Relaxed structures from a DFT study of the etch step (*NH)3SiF + H(g) → (*NH)2SiF• + *NH2 (H• breaking the Si-N back bond, from the N side; NH in place of three of the site's O neighbours) on α-cristobalite SiO2(101) with 4.9 single silanols per nm²

They can include metastable forms and reference structures, such as a clean host or a free molecule. Learned potentials proposed many of the starting structures, and made any amorphous part.

A slab (FH19N3O60Si32, net moment 1 μB), relaxed in r2SCAN+rVV10 with the first 40 atoms held:
115
Lattice="12.8567 0 0 -2.0524 12.6918 0 0 0 22.5" pbc="T T F"
H 7.08 2.814 6
H 3.353 5.987 6
H -0.375 9.16 6
H 8.755 12.333 6
H 1.73 0.184 6.474
H 10.859 3.357 6.474
H 7.132 6.53 6.474
H 3.405 9.703 6.474
O 5.86 1.102 7.332
O 2.133 4.275 7.332
O 11.262 7.448 7.332
O 7.535 10.621 7.332
Si 6.589 2.542 7.355
Si 2.862 5.715 7.355
Si -0.866 8.888 7.355
Si 8.264 12.061 7.355
Si 2.254 0.295 7.843
O 9.267 0.518 7.774
Si 11.383 3.467 7.843
O 5.539 3.691 7.774
Si 7.656 6.64 7.843
O 1.812 6.864 7.774
Si 3.929 9.813 7.843
O 10.941 10.037 7.774
O 0 2.816 7.898
O 9.129 5.989 7.898
O 5.402 9.162 7.898
O 1.675 12.335 7.898
Si 5.232 0.017 8.345
O 2.383 1.84 8.29
Si 1.505 3.19 8.345
O 11.512 5.013 8.29
Si 10.634 6.363 8.345
O 7.785 8.186 8.29
Si 6.907 9.536 8.345
O 4.058 11.358 8.29
O 7.806 2.577 8.414
O 4.078 5.75 8.414
O 0.351 8.923 8.414
O 9.481 12.096 8.414
Si 10.778 11.239 8.847
Si 9.099 1.715 8.851
O 10.408 2.667 8.865
Si 5.381 4.892 8.85
O 6.681 5.848 8.862
Si 1.65 8.064 8.852
O 2.952 9.026 8.871
O -0.775 12.193 8.866
O 5.233 0.642 9.835
O 1.554 3.855 9.814
O 10.67 7.018 9.819
O 6.925 10.165 9.827
O 8.867 1.123 10.337
O 5.222 4.294 10.343
O 1.464 7.482 10.346
O 10.571 10.662 10.341
O 9.266 5.344 11.245
O 5.621 8.393 11.236
Si 4.583 0.449 11.305
O 0.226 2.189 11.3
Si 0.947 3.634 11.285
Si 10.027 6.77 11.274
Si 6.273 9.884 11.283
H 4.159 10.757 11.315
O 1.829 11.669 11.292
O 3.494 1.621 11.59
O -0.104 4.808 11.625
O 9.009 7.969 11.632
N 5.068 11.01 11.689
Si 9.501 1.309 11.814
O 10.998 0.693 11.873
Si 5.761 4.465 11.862
Si 2.001 7.68 11.863
Si -1.748 10.838 11.854
O 3.469 7.044 12.039
O -0.285 10.179 12.008
O 7.241 3.85 12.067
O 9.663 2.89 12.154
O 2.126 9.25 12.231
Si 12.495 1.08 12.306
Si 8.786 4.235 12.333
O 5.846 6.012 12.286
O -1.566 12.398 12.256
O 2.124 3.702 12.393
O 11.202 6.798 12.389
Si 5.013 7.393 12.365
O 7.467 9.988 12.375
Si 1.234 10.593 12.356
N 5.756 0.54 12.532
Si 3.393 2.762 12.749
O 4.749 3.636 12.814
Si -0.331 5.948 12.756
O 0.956 6.921 12.841
Si 8.772 9.116 12.753
O 10.062 10.096 12.839
Si 5.065 12.258 12.841
N 8.566 0.454 12.944
H 5.721 1.369 13.115
H 9.048 0.301 13.822
O -0.247 1.736 13.8
O 8.987 4.846 13.829
O 5.108 8.047 13.84
O 1.263 11.208 13.86
O 3.256 2.094 14.219
H 9.896 4.849 14.158
O -0.69 5.258 14.189
H 5.981 8.245 14.196
O 8.422 8.442 14.191
H 2.118 11.458 14.225
H 2.616 1.384 14.324
F 4.906 11.666 14.322
H 8.833 7.6 14.409
H 12.59 1.129 14.544
H -0.134 4.531 14.483
H -0.68 12.349 15.028

A slab (FH19N3O60Si32, net moment 1 μB), relaxed in r2SCAN+rVV10 with the first 40 atoms held:
115
Lattice="12.8567 0 0 -2.0524 12.6918 0 0 0 22.5" pbc="T T F"
H 7.08 2.814 6
H 3.353 5.987 6
H -0.375 9.16 6
H 8.755 12.333 6
H 1.73 0.184 6.474
H 10.859 3.357 6.474
H 7.132 6.53 6.474
H 3.405 9.703 6.474
O 5.86 1.102 7.332
O 2.133 4.275 7.332
O 11.262 7.448 7.332
O 7.535 10.621 7.332
Si 6.589 2.542 7.355
Si 2.862 5.715 7.355
Si -0.866 8.888 7.355
Si 8.264 12.061 7.355
Si 2.254 0.295 7.843
O 9.267 0.518 7.774
Si 11.383 3.467 7.843
O 5.539 3.691 7.774
Si 7.656 6.64 7.843
O 1.812 6.864 7.774
Si 3.929 9.813 7.843
O 10.941 10.037 7.774
O 0 2.816 7.898
O 9.129 5.989 7.898
O 5.402 9.162 7.898
O 1.675 12.335 7.898
Si 5.232 0.017 8.345
O 2.383 1.84 8.29
Si 1.505 3.19 8.345
O 11.512 5.013 8.29
Si 10.634 6.363 8.345
O 7.785 8.186 8.29
Si 6.907 9.536 8.345
O 4.058 11.358 8.29
O 7.806 2.577 8.414
O 4.078 5.75 8.414
O 0.351 8.923 8.414
O 9.481 12.096 8.414
Si 10.779 11.239 8.848
Si 9.103 1.715 8.856
O 10.407 2.671 8.864
Si 5.379 4.892 8.852
O 6.681 5.846 8.863
Si 1.649 8.063 8.851
O 2.951 9.026 8.872
O -0.772 12.191 8.865
O 5.219 0.638 9.835
O 1.559 3.894 9.792
O 10.66 7.012 9.822
O 6.916 10.156 9.832
O 1.452 7.478 10.343
O 10.577 10.67 10.344
O 8.915 1.13 10.354
O 5.207 4.301 10.35
O 0.25 2.168 11.206
Si 0.919 3.637 11.24
H 4.181 10.836 11.249
Si 4.594 0.461 11.317
O 9.189 5.39 11.254
Si 10.001 6.791 11.273
O 5.61 8.401 11.266
Si 6.268 9.891 11.293
O 1.883 11.668 11.377
O 3.493 1.625 11.581
O -0.16 4.783 11.586
O 9.016 8.017 11.622
N 5.075 11.034 11.687
Si 9.518 1.353 11.844
Si 5.723 4.469 11.877
Si 1.975 7.651 11.867
Si -1.737 10.871 11.854
O 11.022 0.784 12
O 3.448 7.024 12.037
O -0.272 10.211 12.008
O 7.198 3.845 12.096
O 9.635 2.944 12.15
O -1.539 12.43 12.23
Si 12.555 1.128 12.32
Si 8.74 4.271 12.344
O 5.813 6.01 12.313
O 2.107 9.214 12.259
O 2.091 3.73 12.355
O 11.175 6.786 12.39
Si 4.983 7.397 12.38
O 7.461 10.012 12.384
Si 1.247 10.573 12.402
N 5.8 0.622 12.51
Si 3.332 2.769 12.724
Si -0.37 5.907 12.738
H 5.98 1.576 12.808
O 4.709 3.618 12.822
O 0.926 6.873 12.826
Si 8.78 9.154 12.756
O 10.067 10.137 12.839
Si 5.077 12.287 12.836
N 8.569 0.491 12.961
H 9.062 0.318 13.83
O -0.127 1.804 13.794
O 8.939 4.879 13.841
O 5.054 8.047 13.858
O 1.302 11.143 13.922
H 0.771 1.767 14.157
O 2.904 2.111 14.151
H 9.848 4.878 14.17
O -0.726 5.183 14.154
H 5.92 8.271 14.217
O 8.436 8.47 14.189
H -0.32 4.328 14.328
F 4.89 11.665 14.301
H 8.865 7.64 14.415
H 2.112 10.992 14.417
H 3.462 1.407 14.511
H 5.008 0.58 15.02

A slab (FH19N3O60Si32, net moment 1 μB), relaxed in r2SCAN+rVV10 with the first 40 atoms held:
115
Lattice="12.8567 0 0 -2.0524 12.6918 0 0 0 22.5" pbc="T T F"
H 7.08 2.814 6
H 3.353 5.987 6
H -0.375 9.16 6
H 8.755 12.333 6
H 1.73 0.184 6.474
H 10.859 3.357 6.474
H 7.132 6.53 6.474
H 3.405 9.703 6.474
O 5.86 1.102 7.332
O 2.133 4.275 7.332
O 11.262 7.448 7.332
O 7.535 10.621 7.332
Si 6.589 2.542 7.355
Si 2.862 5.715 7.355
Si -0.866 8.888 7.355
Si 8.264 12.061 7.355
Si 2.254 0.295 7.843
O 9.267 0.518 7.774
Si 11.383 3.467 7.843
O 5.539 3.691 7.774
Si 7.656 6.64 7.843
O 1.812 6.864 7.774
Si 3.929 9.813 7.843
O 10.941 10.037 7.774
O 0 2.816 7.898
O 9.129 5.989 7.898
O 5.402 9.162 7.898
O 1.675 12.335 7.898
Si 5.232 0.017 8.345
O 2.383 1.84 8.29
Si 1.505 3.19 8.345
O 11.512 5.013 8.29
Si 10.634 6.363 8.345
O 7.785 8.186 8.29
Si 6.907 9.536 8.345
O 4.058 11.358 8.29
O 7.806 2.577 8.414
O 4.078 5.75 8.414
O 0.351 8.923 8.414
O 9.481 12.096 8.414
Si 5.378 4.895 8.846
Si 1.645 8.064 8.847
Si 10.779 11.239 8.847
Si 9.104 1.717 8.86
O 10.408 2.671 8.863
O 6.679 5.85 8.861
O 2.95 9.021 8.866
O -0.771 12.189 8.863
O 1.557 3.895 9.789
O 10.722 6.995 9.821
O 5.244 0.594 9.862
O 6.909 10.127 9.855
O 5.195 4.31 10.337
O 1.399 7.491 10.333
O 10.559 10.673 10.34
O 8.915 1.163 10.374
O 0.17 2.195 11.172
Si 0.887 3.643 11.224
O 9.093 5.485 11.212
Si 4.424 0.496 11.262
O 3.382 1.749 11.332
Si 10.031 6.803 11.256
O 5.403 8.506 11.262
Si 6.307 9.858 11.334
O 1.629 11.742 11.316
H 4.872 11.765 11.375
O -0.176 4.808 11.546
O 9.136 8.092 11.56
Si 9.486 1.506 11.858
Si 5.667 4.502 11.872
Si 1.897 7.674 11.858
Si 11.059 10.901 11.86
N 5.506 11.222 11.949
O 10.949 0.836 12.034
O 3.357 7.022 12.024
O 9.648 3.099 12.082
O 7.151 3.895 12.099
O -0.371 10.173 12.074
O -1.588 12.467 12.193
Si 12.501 1.162 12.306
Si 8.68 4.374 12.313
O 5.747 6.061 12.28
O 2.029 9.246 12.25
O 2.023 3.725 12.371
O 11.138 6.712 12.425
Si 4.885 7.424 12.359
Si 1.156 10.605 12.362
O 7.426 9.684 12.485
N 5.392 0.648 12.636
Si 3.296 2.753 12.622
H 6.21 1.241 12.678
O 4.627 3.664 12.783
Si -0.381 5.874 12.75
O 0.862 6.909 12.836
Si 8.875 9.073 12.818
O 9.985 10.246 12.866
N 8.422 0.923 13.071
H 3.385 12.599 13.318
Si 6.067 11.95 13.401
O -0.133 1.842 13.772
O 8.839 4.95 13.823
O 1.372 11.283 13.833
H 8.447 1.508 13.902
O 5.08 7.978 13.872
O 2.891 1.958 13.989
H 0.783 1.804 14.092
H 9.737 5.118 14.135
H 4.766 8.859 14.086
H 3.448 1.202 14.204
H -0.372 4.19 14.227
O -0.66 5.107 14.154
O 8.911 8.34 14.254
H 8.293 7.622 14.411
F 4.918 11.923 14.543
H 1.206 10.739 14.605

A slab (FH19N3O60Si32, net moment 1 μB), relaxed in r2SCAN+rVV10 with the first 40 atoms held:
115
Lattice="12.8567 0 0 -2.0524 12.6918 0 0 0 22.5" pbc="T T F"
H 7.08 2.814 6
H 3.353 5.987 6
H -0.375 9.16 6
H 8.755 12.333 6
H 1.73 0.184 6.474
H 10.859 3.357 6.474
H 7.132 6.53 6.474
H 3.405 9.703 6.474
O 5.86 1.102 7.332
O 2.133 4.275 7.332
O 11.262 7.448 7.332
O 7.535 10.621 7.332
Si 6.589 2.542 7.355
Si 2.862 5.715 7.355
Si -0.866 8.888 7.355
Si 8.264 12.061 7.355
Si 2.254 0.295 7.843
O 9.267 0.518 7.774
Si 11.383 3.467 7.843
O 5.539 3.691 7.774
Si 7.656 6.64 7.843
O 1.812 6.864 7.774
Si 3.929 9.813 7.843
O 10.941 10.037 7.774
O 0 2.816 7.898
O 9.129 5.989 7.898
O 5.402 9.162 7.898
O 1.675 12.335 7.898
Si 5.232 0.017 8.345
O 2.383 1.84 8.29
Si 1.505 3.19 8.345
O 11.512 5.013 8.29
Si 10.634 6.363 8.345
O 7.785 8.186 8.29
Si 6.907 9.536 8.345
O 4.058 11.358 8.29
O 7.806 2.577 8.414
O 4.078 5.75 8.414
O 0.351 8.923 8.414
O 9.481 12.096 8.414
Si 5.38 4.895 8.846
Si 1.647 8.063 8.849
Si 10.777 11.237 8.85
Si 9.104 1.718 8.861
O 10.408 2.672 8.863
O 6.679 5.851 8.86
O 2.948 9.024 8.865
O -0.773 12.189 8.862
O 1.536 3.89 9.793
O 10.727 7.012 9.811
O 6.903 10.143 9.847
O 5.233 0.598 9.861
O 5.216 4.3 10.336
O 1.429 7.48 10.338
O 10.552 10.667 10.342
O 8.909 1.175 10.379
O 0.147 2.204 11.205
Si 0.866 3.653 11.232
O 9.114 5.456 11.167
Si 10.013 6.8 11.228
O 5.403 8.514 11.239
Si 4.392 0.524 11.251
O 3.371 1.796 11.313
Si 6.277 9.884 11.319
O 1.564 11.788 11.308
H 4.846 11.792 11.335
O -0.193 4.829 11.546
O 9.069 8.057 11.524
Si 9.463 1.499 11.873
Si 5.669 4.526 11.873
Si 1.897 7.702 11.87
Si 11.031 10.886 11.871
N 5.468 11.246 11.918
O 10.925 0.834 12.057
O 9.635 3.09 12.123
O 7.155 3.936 12.147
O 3.355 7.068 12.107
O -0.39 10.186 12.097
O 5.751 6.091 12.24
O 2.009 9.281 12.214
O -1.634 12.453 12.211
Si 12.477 1.16 12.33
Si 8.696 4.389 12.31
O 2.006 3.752 12.375
O 11.113 6.753 12.408
Si 4.895 7.459 12.369
Si 1.138 10.633 12.359
O 7.403 9.722 12.47
N 5.354 0.678 12.63
Si 3.288 2.785 12.615
H 6.192 1.244 12.66
Si -0.404 5.911 12.734
O 4.615 3.701 12.781
O 0.841 6.938 12.832
Si 8.822 9.038 12.783
O 9.959 10.186 12.855
N 8.385 0.917 13.072
H 3.334 12.629 13.312
Si 5.99 11.947 13.397
O -0.15 1.825 13.8
O 8.944 5.046 13.786
O 1.384 11.296 13.83
H 8.407 1.496 13.906
O 5.033 8.084 13.857
O 2.885 1.982 13.978
H 0.77 1.792 14.11
H 9.861 5.008 14.099
O -0.734 5.153 14.137
H 3.452 1.235 14.198
H 8.827 7.281 14.18
H 5.915 8.231 14.211
O 8.699 8.237 14.183
H -0.348 4.281 14.277
F 4.83 11.968 14.523
H 1.499 10.699 14.573

A slab (FH19N3O60Si32, net moment 1 μB), relaxed in r2SCAN+rVV10 with the first 40 atoms held:
115
Lattice="12.8567 0 0 -2.0524 12.6918 0 0 0 22.5" pbc="T T F"
H 7.08 2.814 6
H 3.353 5.987 6
H -0.375 9.16 6
H 8.755 12.333 6
H 1.73 0.184 6.474
H 10.859 3.357 6.474
H 7.132 6.53 6.474
H 3.405 9.703 6.474
O 5.86 1.102 7.332
O 2.133 4.275 7.332
O 11.262 7.448 7.332
O 7.535 10.621 7.332
Si 6.589 2.542 7.355
Si 2.862 5.715 7.355
Si -0.866 8.888 7.355
Si 8.264 12.061 7.355
Si 2.254 0.294 7.843
O 9.266 0.518 7.774
Si 11.383 3.467 7.843
O 5.539 3.691 7.774
Si 7.656 6.64 7.843
O 1.812 6.864 7.774
Si 3.929 9.813 7.843
O 10.942 10.037 7.774
O 0 2.816 7.898
O 9.129 5.989 7.898
O 5.402 9.162 7.898
O 1.675 12.335 7.898
Si 5.232 0.017 8.345
O 2.383 1.84 8.29
Si 1.505 3.19 8.345
O 11.512 5.013 8.29
Si 10.634 6.363 8.345
O 7.785 8.186 8.29
Si 6.907 9.536 8.345
O 4.058 11.358 8.29
O 7.806 2.577 8.414
O 4.078 5.75 8.414
O 0.351 8.923 8.414
O 9.48 12.096 8.414
Si 10.778 11.24 8.847
Si 9.099 1.711 8.864
O 10.405 2.665 8.866
Si 5.379 4.893 8.851
O 6.677 5.851 8.862
Si 1.649 8.065 8.855
O 2.952 9.027 8.869
O -0.771 12.189 8.863
O 5.262 0.617 9.842
O 1.551 3.894 9.794
O 10.644 7.022 9.819
O 6.975 10.139 9.833
O 5.205 4.309 10.347
O 10.565 10.672 10.339
O 8.875 1.091 10.352
O 1.457 7.511 10.359
H 5.26 11.981 10.714
O 0.16 2.223 11.198
Si 0.878 3.668 11.235
Si 4.615 0.546 11.333
O 9.115 5.454 11.253
Si 9.955 6.835 11.263
Si 6.265 9.967 11.272
H 4.159 10.891 11.266
O 5.474 8.561 11.372
N 5.102 11.247 11.402
O 1.863 11.768 11.431
O 3.51 1.735 11.482
O -0.169 4.856 11.553
O 8.99 8.087 11.593
Si -1.758 10.912 11.848
Si 9.442 1.373 11.863
Si 5.685 4.538 11.877
Si 1.933 7.713 11.896
O 10.956 0.813 12.013
O 9.581 2.986 12.045
O -0.287 10.267 12.007
O 7.148 3.911 12.144
O 3.395 7.079 12.122
O 5.787 6.102 12.235
O -1.586 12.479 12.193
Si 12.489 1.167 12.31
Si 8.706 4.308 12.334
O 2.068 9.281 12.286
O 2.025 3.732 12.378
O 11.12 6.818 12.39
Si 4.933 7.457 12.439
O 7.426 10.074 12.388
Si 1.226 10.657 12.422
N 5.771 0.791 12.539
Si 3.313 2.807 12.691
Si -0.412 5.953 12.723
Si 8.752 9.208 12.744
H 5.905 1.767 12.793
O 4.634 3.74 12.821
O 0.858 6.952 12.838
O 10.044 10.183 12.839
N 8.525 0.595 13.05
Si 4.929 12.541 13.363
O -0.168 1.825 13.789
O 8.965 4.877 13.834
H 9.079 0.546 13.902
O 5.05 8.016 13.949
O 1.324 11.283 13.918
H 0.731 1.769 14.143
O 2.943 2.052 14.085
H 9.884 4.876 14.135
O -0.761 5.202 14.126
O 8.401 8.506 14.166
H -0.332 4.358 14.303
H 5.924 8.246 14.284
H 3.495 1.308 14.351
H 8.865 7.699 14.408
H 1.466 10.695 14.661
F 6.775 0.302 14.918

A slab (FH19N3O60Si32, net moment 1 μB), relaxed in r2SCAN+rVV10 with the first 40 atoms held:
115
Lattice="12.8567 0 0 -2.0524 12.6918 0 0 0 22.5" pbc="T T F"
H 7.08 2.814 6
H 3.353 5.987 6
H -0.375 9.16 6
H 8.755 12.333 6
H 1.73 0.184 6.474
H 10.859 3.357 6.474
H 7.132 6.53 6.474
H 3.405 9.703 6.474
O 5.86 1.102 7.332
O 2.133 4.275 7.332
O 11.262 7.448 7.332
O 7.535 10.621 7.332
Si 6.589 2.542 7.355
Si 2.862 5.715 7.355
Si -0.866 8.888 7.355
Si 8.264 12.061 7.355
Si 2.254 0.295 7.843
O 9.267 0.518 7.774
Si 11.383 3.467 7.843
O 5.539 3.691 7.774
Si 7.656 6.64 7.843
O 1.812 6.864 7.774
Si 3.929 9.813 7.843
O 10.941 10.037 7.774
O 0 2.816 7.898
O 9.129 5.989 7.898
O 5.402 9.162 7.898
O 1.675 12.335 7.898
Si 5.232 0.017 8.345
O 2.383 1.84 8.29
Si 1.505 3.19 8.345
O 11.512 5.013 8.29
Si 10.634 6.363 8.345
O 7.785 8.186 8.29
Si 6.907 9.536 8.345
O 4.058 11.358 8.29
O 7.806 2.577 8.414
O 4.078 5.75 8.414
O 0.351 8.923 8.414
O 9.481 12.096 8.414
Si 5.38 4.895 8.846
Si 1.647 8.063 8.849
Si 10.778 11.238 8.85
Si 9.104 1.718 8.861
O 10.408 2.672 8.863
O 6.679 5.851 8.86
O 2.948 9.024 8.864
O -0.773 12.189 8.862
O 1.537 3.89 9.793
O 10.731 7.01 9.812
O 6.907 10.138 9.85
O 5.232 0.596 9.862
O 5.213 4.301 10.335
O 1.427 7.479 10.337
O 10.553 10.669 10.342
O 8.909 1.179 10.379
O 0.141 2.21 11.204
Si 0.864 3.657 11.231
O 9.099 5.471 11.167
Si 10.011 6.806 11.227
O 5.385 8.521 11.236
Si 4.39 0.523 11.252
O 3.373 1.798 11.313
Si 6.274 9.881 11.32
O 1.554 11.791 11.31
H 4.863 11.803 11.328
O -0.193 4.835 11.543
O 9.079 8.073 11.517
Si 9.459 1.511 11.874
Si 5.663 4.531 11.872
Si 1.889 7.705 11.87
Si 11.024 10.894 11.873
N 5.48 11.255 11.915
O 10.919 0.845 12.066
O 9.631 3.103 12.116
O 7.149 3.941 12.147
O 3.345 7.067 12.113
O -0.4 10.19 12.109
O 5.744 6.098 12.235
O 2 9.284 12.21
O -1.638 12.462 12.206
Si 12.474 1.168 12.331
Si 8.689 4.399 12.308
O 2.003 3.753 12.375
O 11.106 6.748 12.411
Si 4.885 7.464 12.368
Si 1.13 10.636 12.361
O 7.387 9.695 12.481
N 5.352 0.672 12.631
Si 3.286 2.787 12.615
H 6.194 1.232 12.662
Si -0.408 5.911 12.735
O 4.611 3.707 12.782
O 0.832 6.944 12.833
Si 8.823 9.04 12.784
O 9.941 10.207 12.855
N 8.376 0.932 13.069
H 3.328 12.621 13.312
Si 5.997 11.958 13.395
O -0.147 1.832 13.801
O 8.934 5.054 13.786
O 1.384 11.297 13.832
H 8.392 1.513 13.902
O 5.022 8.086 13.857
O 2.884 1.984 13.978
H 0.774 1.797 14.108
H 9.849 5.018 14.102
O -0.732 5.149 14.137
H 3.454 1.238 14.199
H 8.812 7.273 14.172
O 8.736 8.235 14.184
H 5.903 8.281 14.19
H -0.344 4.278 14.275
F 4.842 11.965 14.525
H 1.485 10.701 14.577

A slab (FH19N3O60Si32, net moment 1 μB), relaxed in r2SCAN+rVV10 with the first 40 atoms held:
115
Lattice="12.8567 0 0 -2.0524 12.6918 0 0 0 22.5" pbc="T T F"
H 7.08 2.814 6
H 3.353 5.987 6
H -0.375 9.16 6
H 8.755 12.333 6
H 1.73 0.184 6.474
H 10.859 3.357 6.474
H 7.132 6.53 6.474
H 3.405 9.703 6.474
O 5.86 1.102 7.332
O 2.133 4.275 7.332
O 11.262 7.448 7.332
O 7.535 10.621 7.332
Si 6.589 2.542 7.355
Si 2.862 5.715 7.355
Si -0.866 8.888 7.355
Si 8.264 12.061 7.355
Si 2.254 0.295 7.843
O 9.267 0.518 7.774
Si 11.383 3.467 7.843
O 5.539 3.691 7.774
Si 7.656 6.64 7.843
O 1.812 6.864 7.774
Si 3.929 9.813 7.843
O 10.941 10.037 7.774
O 0 2.816 7.898
O 9.129 5.989 7.898
O 5.402 9.162 7.898
O 1.675 12.335 7.898
Si 5.232 0.017 8.345
O 2.383 1.84 8.29
Si 1.505 3.19 8.345
O 11.512 5.013 8.29
Si 10.634 6.363 8.345
O 7.785 8.186 8.29
Si 6.907 9.536 8.345
O 4.058 11.358 8.29
O 7.806 2.577 8.414
O 4.078 5.75 8.414
O 0.351 8.923 8.414
O 9.481 12.096 8.414
Si 5.38 4.895 8.846
Si 1.647 8.063 8.849
Si 9.104 1.717 8.861
O 10.408 2.671 8.863
O 6.679 5.85 8.86
O 2.948 9.024 8.865
Si 10.777 11.237 8.85
O -0.773 12.189 8.863
O 1.535 3.889 9.794
O 10.73 7.011 9.812
O 6.903 10.145 9.845
O 5.234 0.599 9.861
O 5.214 4.3 10.335
O 1.432 7.479 10.337
O 10.552 10.667 10.342
O 8.909 1.176 10.379
O 0.148 2.203 11.207
Si 0.865 3.653 11.233
O 9.113 5.456 11.166
Si 10.013 6.799 11.227
O 5.408 8.513 11.24
Si 4.392 0.526 11.25
O 3.37 1.798 11.311
Si 6.278 9.886 11.318
O 1.563 11.79 11.307
H 4.841 11.79 11.334
O -0.193 4.83 11.547
O 9.068 8.056 11.522
Si 9.462 1.5 11.874
Si 5.667 4.525 11.871
Si 1.899 7.704 11.869
Si 11.031 10.884 11.872
N 5.465 11.246 11.917
O 10.924 0.836 12.059
O 9.634 3.091 12.124
O 7.153 3.934 12.143
O 3.356 7.071 12.111
O -0.388 10.186 12.095
O 5.751 6.09 12.239
O 2.011 9.284 12.211
O -1.637 12.451 12.212
Si 12.477 1.159 12.332
Si 8.694 4.389 12.308
O 2.006 3.753 12.376
O 11.112 6.751 12.41
Si 4.898 7.46 12.37
Si 1.139 10.635 12.357
O 7.408 9.73 12.466
N 5.352 0.681 12.63
Si 3.286 2.785 12.614
H 6.19 1.247 12.662
Si -0.403 5.912 12.735
O 4.614 3.702 12.781
O 0.841 6.941 12.83
Si 8.821 9.036 12.781
O 9.964 10.179 12.858
N 8.383 0.916 13.071
H 3.33 12.633 13.313
Si 5.984 11.946 13.397
O -0.149 1.824 13.802
O 8.936 5.05 13.784
O 1.386 11.298 13.828
H 8.407 1.494 13.906
O 5.042 8.082 13.858
O 2.883 1.981 13.977
H 0.77 1.79 14.111
H 9.85 5.01 14.103
O -0.727 5.155 14.139
H 3.452 1.235 14.198
H 8.814 7.277 14.176
H 5.927 8.238 14.202
O 8.689 8.233 14.179
H -0.34 4.283 14.278
F 4.823 11.969 14.521
H 1.495 10.702 14.572
